Relaxed point defects in C3H3O4N2F2 (P21/c)

Each is one defect in a periodic cell, named by the atoms that it adds and removes. Nearby atoms may have rearranged, and its site needn't be the most stable one. Unless it was free, the lattice is the bulk crystal's, which may come from another functional.

B in place of one C atom (BC23F16H24N16O32, charge -1), loosely relaxed in r2SCAN+rVV10:
112
Lattice="2.4974 0 8.6245 9.7492 0 0.034 0 13.0292 0" pbc="T T T"
O 0.229 7.987 0.173
O 5.096 8.049 0.189
F 0.859 1.496 0.296
N 2.036 4.431 0.266
F 5.85 1.471 0.384
N 6.927 4.49 0.358
C 3.898 8.014 0.365
C 8.782 7.984 0.397
C 0.349 0.264 0.613
C 5.27 0.284 0.751
F 1.432 12.463 0.837
F 6.307 12.431 0.997
O 3.284 7.433 1.403
O 8.166 7.426 1.448
N 1.853 3.832 1.493
N 6.741 3.847 1.566
H 8.363 0.948 1.676
H 3.601 1.144 1.781
C 9.241 0.329 1.881
O 2.84 3.226 1.903
C 4.42 0.451 1.985
O 7.745 3.269 1.978
O 5.653 3.923 2.118
O 0.783 3.969 2.073
H 4.549 5.942 2.119
H 8.912 12.344 2.128
H 9.462 5.961 2.169
O 0.997 9.785 2.253
O 3.106 10.377 2.258
H 4.02 12.506 2.276
C 4.166 6.921 2.419
O 5.866 9.784 2.396
O 7.984 10.34 2.377
C 9.049 6.928 2.47
H 4.982 7.623 2.602
H 9.846 7.649 2.664
N 1.974 10.373 2.725
O 10.041 0.875 2.913
N 6.855 10.359 2.854
O 5.29 0.969 2.995
F 7.128 5.924 3.418
F 2.242 5.951 3.388
C 3.304 6.788 3.646
C 8.18 6.768 3.689
N 1.714 11.079 3.875
B 9.37 1.445 3.975
F 2.765 7.998 4.005
N 6.614 11.081 3.998
O 8.061 1.284 4.107
C 4.656 1.533 4.073
F 7.629 7.971 4.055
O 3.438 1.484 4.178
H 10.469 11.094 4.179
H 5.625 11.088 4.281
H 7.295 1.791 4.521
F 9.515 5.037 4.534
F 4.642 5.056 4.487
O 3.898 11.579 4.513
H 1.593 2.138 4.606
O 8.801 11.574 4.628
C 2.701 11.608 4.69
C 7.606 11.591 4.819
N 5.646 2.074 4.858
N 10.344 2.098 4.866
C 4.051 6.228 4.863
C 8.925 6.213 4.911
F 5.073 7.114 5.153
F 9.951 7.094 5.194
O 2.084 12.164 5.739
H 2.439 5.244 5.888
H 7.318 5.225 5.947
O 6.994 12.111 5.892
N 5.25 2.71 5.976
N 10.059 2.73 6.017
C 3.185 6.02 6.078
C 8.061 6.008 6.128
O 4.077 2.701 6.401
O 8.892 2.71 6.435
H 7.584 6.95 6.41
H 2.71 6.962 6.366
H 3.266 0.692 6.464
O 1.923 9.113 6.499
O 6.786 9.142 6.509
H 8.229 0.607 6.595
O 6.159 3.329 6.581
O 10.995 3.301 6.6
O 4.709 9.844 6.557
O 9.586 9.782 6.568
C 2.957 12.71 6.749
H 3.824 12.062 6.893
C 7.871 12.649 6.9
N 5.671 9.223 7.009
N 10.555 9.184 7.031
O 4.104 5.589 7.092
O 8.987 5.59 7.143
H 8.706 11.968 7.079
F 10.763 0.521 7.818
F 5.956 0.579 7.893
C 11.867 12.756 8.03
C 7.018 12.774 8.139
C 3.527 5.028 8.167
C 8.413 5.053 8.236
N 5.41 8.547 8.18
N 10.298 8.529 8.217
F 11.388 11.503 8.345
H 5.441 4.239 8.449
O 7.233 5.113 8.499
O 12.096 5.094 8.467
H 4.424 8.571 8.473
H 9.312 8.556 8.506
F 6.495 11.546 8.477
H 10.367 4.378 8.592

B in place of one C atom (BC23F16H24N16O32, charge +1), loosely relaxed in r2SCAN+rVV10:
112
Lattice="2.4974 0 8.6245 9.7492 0 0.034 0 13.0292 0" pbc="T T T"
H 2.974 4.562 0.124
H 7.866 4.551 0.119
O 0.215 7.996 0.144
F 5.852 1.499 0.155
O 5.139 8.003 0.18
B 0.814 0.474 0.401
N 1.99 4.602 0.418
N 6.88 4.574 0.41
C 3.94 7.976 0.351
C 8.768 8.014 0.355
C 5.294 0.342 0.611
F 0.871 1.768 0.561
F 6.338 12.528 0.946
F 1.592 12.71 1.119
O 3.314 7.431 1.401
O 8.12 7.487 1.401
H 3.655 1.343 1.562
N 6.623 3.844 1.554
N 1.74 3.968 1.615
C 4.404 0.584 1.804
O 7.593 3.23 2.001
O 5.495 3.874 2.033
O 2.718 3.397 2.103
O 0.618 4.019 2.099
H 4.496 5.872 2.125
H 9.328 5.935 2.108
O 2.856 10.392 2.119
H 3.927 12.68 2.112
O 0.778 9.712 2.308
O 5.587 9.885 2.291
O 7.743 10.3 2.263
C 4.179 6.878 2.415
C 8.984 6.925 2.418
H 9.368 11.802 2.372
H 5.046 7.523 2.566
H 9.833 7.587 2.594
N 1.81 10.243 2.725
N 6.615 10.377 2.706
H 8.006 12.986 2.676
O 5.269 1.069 2.845
C 8.928 12.53 3.044
O 9.903 0.431 3.384
F 7.089 5.953 3.44
F 2.235 6.032 3.458
C 3.342 6.818 3.668
C 8.141 6.812 3.663
C 4.605 1.566 3.908
N 6.399 11.163 3.892
F 7.592 8.029 3.995
F 2.878 8.07 4.003
N 1.694 10.734 4.01
O 3.412 1.472 4.096
C 9.426 1.42 4.218
H 5.4 11.153 4.206
H 1.7 2.02 4.318
O 3.832 11.598 4.325
O 8.6 11.807 4.312
H 6.52 2.298 4.405
O 8.25 1.532 4.476
F 9.501 5.103 4.532
F 4.585 5.023 4.556
H 10.613 10.42 4.556
N 10.484 2.115 4.699
N 5.556 2.153 4.718
C 2.683 11.42 4.679
C 7.375 11.62 4.679
C 4.091 6.258 4.891
C 8.92 6.291 4.89
F 5.179 7.076 5.118
F 9.949 7.18 5.127
O 2.131 11.9 5.792
N 10.383 2.895 5.857
O 6.991 11.869 5.888
N 5.306 2.677 5.972
H 7.297 5.387 5.964
H 2.388 5.529 5.976
O 11.4 3.517 6.123
C 8.084 6.125 6.135
C 3.25 6.176 6.138
H 3.484 0.382 6.259
H 8.221 0.459 6.426
H 7.655 7.085 6.427
H 2.93 7.177 6.436
O 9.666 9.822 6.436
O 4.215 2.481 6.495
O 9.346 2.848 6.497
O 6.254 3.281 6.468
O 6.863 9.142 6.521
O 2.002 9.163 6.512
O 4.762 9.768 6.487
C 3.078 12.494 6.695
C 7.905 12.522 6.823
H 3.878 11.78 6.916
N 5.727 9.177 6.981
N 10.611 9.225 6.983
H 8.748 11.857 7.028
O 4.122 5.622 7.143
O 8.994 5.657 7.154
F 5.962 0.478 7.732
F 11.021 0.645 7.681
C 2.333 12.837 7.951
N 5.455 8.495 8.142
C 7.049 12.715 8.056
C 3.499 5.114 8.219
C 8.39 5.106 8.222
N 10.299 8.591 8.154
O 7.194 5.098 8.416
O 12.053 5.126 8.447
H 4.463 8.51 8.413
H 9.294 8.573 8.382
F 6.547 11.516 8.473
F 11.515 11.683 8.528

B in place of one C atom (BC23F16H24N16O32, atomic moments summing to 0.9 μB), loosely relaxed in r2SCAN+rVV10:
112
Lattice="2.4974 0 8.6245 9.7492 0 0.034 0 13.0292 0" pbc="T T T"
H 2.934 4.504 0.146
H 7.8 4.468 0.112
F 0.925 1.453 0.196
O 0.25 7.939 0.179
O 5.109 7.964 0.188
F 5.833 1.487 0.292
N 1.947 4.541 0.434
N 6.823 4.522 0.427
C 3.914 7.993 0.386
C 8.804 7.966 0.409
C 0.427 0.221 0.56
C 5.267 0.3 0.678
F 1.518 12.433 0.766
F 6.302 12.473 0.973
O 3.292 7.461 1.449
O 8.181 7.44 1.473
N 1.677 3.849 1.598
N 6.573 3.844 1.602
H 8.49 0.948 1.66
H 3.604 1.225 1.705
C 9.359 0.311 1.847
C 4.399 0.502 1.901
O 2.649 3.258 2.069
O 7.548 3.259 2.066
O 5.447 3.89 2.09
O 10.3 3.888 2.107
H 9.017 12.336 2.117
H 4.567 5.97 2.162
H 9.46 5.966 2.206
O 1.012 9.773 2.167
O 3.105 10.417 2.194
H 3.997 12.573 2.24
O 5.852 9.775 2.325
O 7.964 10.365 2.299
C 4.176 6.945 2.463
C 9.061 6.942 2.496
H 4.989 7.651 2.651
H 9.868 7.655 2.682
N 1.977 10.352 2.665
N 6.84 10.349 2.783
O 10.186 0.854 2.869
O 5.315 1.017 2.903
F 2.27 5.935 3.434
F 7.144 5.943 3.455
C 3.314 6.798 3.691
C 8.194 6.797 3.719
B 9.512 1.424 3.915
N 1.712 10.978 3.863
N 6.604 11.051 3.947
O 8.194 1.238 4.027
C 4.81 1.59 3.97
F 2.756 8.001 4.036
F 7.641 8.001 4.07
O 3.577 1.62 4.209
H 10.473 10.944 4.184
H 5.622 11.027 4.247
O 3.868 11.654 4.428
H 7.618 1.816 4.548
H 1.624 2.287 4.602
F 9.502 5.05 4.587
F 4.655 5.074 4.561
O 8.798 11.496 4.588
C 2.679 11.56 4.656
N 5.769 2.113 4.788
N 10.386 2.145 4.838
C 7.604 11.539 4.771
C 8.943 6.25 4.943
C 4.068 6.262 4.92
F 5.092 7.138 5.199
F 9.988 7.107 5.212
O 2.066 12.038 5.748
N 5.219 2.665 5.834
O 6.999 12.095 5.835
H 2.407 5.346 5.938
O 3.917 2.668 6.006
N 10.017 2.754 5.983
H 7.281 5.361 5.972
C 3.197 6.074 6.138
C 8.072 6.092 6.162
O 8.818 2.723 6.303
H 3.35 0.493 6.446
H 2.774 7.035 6.441
H 7.647 7.06 6.442
O 1.968 9.114 6.53
H 8.32 0.506 6.56
O 10.909 3.31 6.636
O 6.832 9.171 6.556
O 4.741 9.821 6.554
O 9.622 9.751 6.559
O 5.879 3.213 6.708
C 2.968 12.546 6.746
H 3.788 11.845 6.913
C 7.893 12.574 6.856
N 5.705 9.223 7.032
N 10.59 9.168 7.041
H 8.68 11.842 7.05
O 4.084 5.58 7.16
O 8.952 5.623 7.195
F 10.824 0.504 7.788
F 5.977 0.569 7.793
C 11.887 12.69 8.024
C 7.025 12.752 8.078
C 8.337 5.045 8.238
C 3.465 5.066 8.236
N 5.434 8.547 8.202
N 10.325 8.512 8.223
O 7.136 5.026 8.41
F 11.359 11.478 8.397
O 12.019 5.084 8.461
H 9.338 8.542 8.509
H 4.447 8.579 8.49
F 6.477 11.553 8.451
